Relaxed surfaces of CdPd (P4/mmm)

Miller indices refer to the conventional cell with roughly a = 3.0 Å, c = 3.6 Å. A slab's termination, or an adsorbate's site, needn't be the most stable one. Unless it was free, the lattice is the bulk crystal's, which may come from another functional.

A (101) slab (4 Cd and 4 Pd atoms), relaxed in RPBE:
8
Lattice="3.0988 0 0 0 4.8787 0 0 0 21.5602" pbc="T T F"
Cd 0 0.186 7.035
Pd 1.549 2.63 7.363
Pd 1.549 0.549 9.487
Cd 0 3.015 9.675
Cd 0 0.838 11.885
Pd 1.549 3.304 12.074
Pd 1.549 1.223 14.197
Cd 0 3.666 14.526

A (101) slab with H added as an adsorbate (8 Cd, 1 H and 8 Pd atoms), relaxed in RPBE with the first 8 atoms held:
17
Lattice="3.0988 4.8787 0 -3.0988 4.8787 0 0 0 21.5602" pbc="T T F"
Cd 0 0.186 5.785
Cd 0 5.065 5.785
Pd -1.549 2.63 6.113
Pd 1.549 2.63 6.113
Pd -1.549 5.427 8.237
Pd 1.549 5.427 8.237
Cd 0 3.015 8.425
Cd 0 7.894 8.425
Cd 0 5.778 10.628
Cd 0 0.89 10.662
Pd -1.544 3.37 10.796
Pd 1.544 3.37 10.796
Pd -1.524 6.19 13.013
Pd 1.524 6.19 13.013
Cd 0 3.694 13.245
Cd 0 8.654 13.258
H 0 5.904 13.895

A (101) slab with H added as an adsorbate (8 Cd, 1 H and 8 Pd atoms), relaxed in RPBE with the first 8 atoms held:
17
Lattice="3.0988 4.8787 0 -3.0988 4.8787 0 0 0 21.5602" pbc="T T F"
Cd 0 0.186 5.785
Cd 0 5.065 5.785
Pd -1.549 2.63 6.113
Pd 1.549 2.63 6.113
Pd -1.549 5.427 8.237
Pd 1.549 5.427 8.237
Cd 0 3.015 8.425
Cd 0 7.894 8.425
Cd -0.003 0.809 10.629
Cd 0.003 5.688 10.629
Pd -1.549 3.282 10.823
Pd 1.549 3.286 10.876
Pd -1.549 5.413 12.939
Pd 1.549 5.409 13.026
Cd -0.001 2.97 13.289
Cd 0.001 7.849 13.289
H 1.549 6.423 14.337

A (101) slab (8 Cd and 8 Pd atoms), relaxed in RPBE with the first 8 atoms held:
16
Lattice="3.0988 4.8787 0 -3.0988 4.8787 0 0 0 21.5602" pbc="T T F"
Cd 0 0.186 5.785
Cd 0 5.065 5.785
Pd -1.549 2.63 6.113
Pd 1.549 2.63 6.113
Pd -1.549 5.427 8.237
Pd 1.549 5.427 8.237
Cd 0 3.015 8.425
Cd 0 7.894 8.425
Cd 0 0.884 10.634
Cd 0 5.759 10.63
Pd -1.551 3.358 10.816
Pd 1.551 3.358 10.816
Pd -1.54 6.166 12.944
Pd 1.54 6.166 12.944
Cd 0 3.717 13.272
Cd 0 8.616 13.273
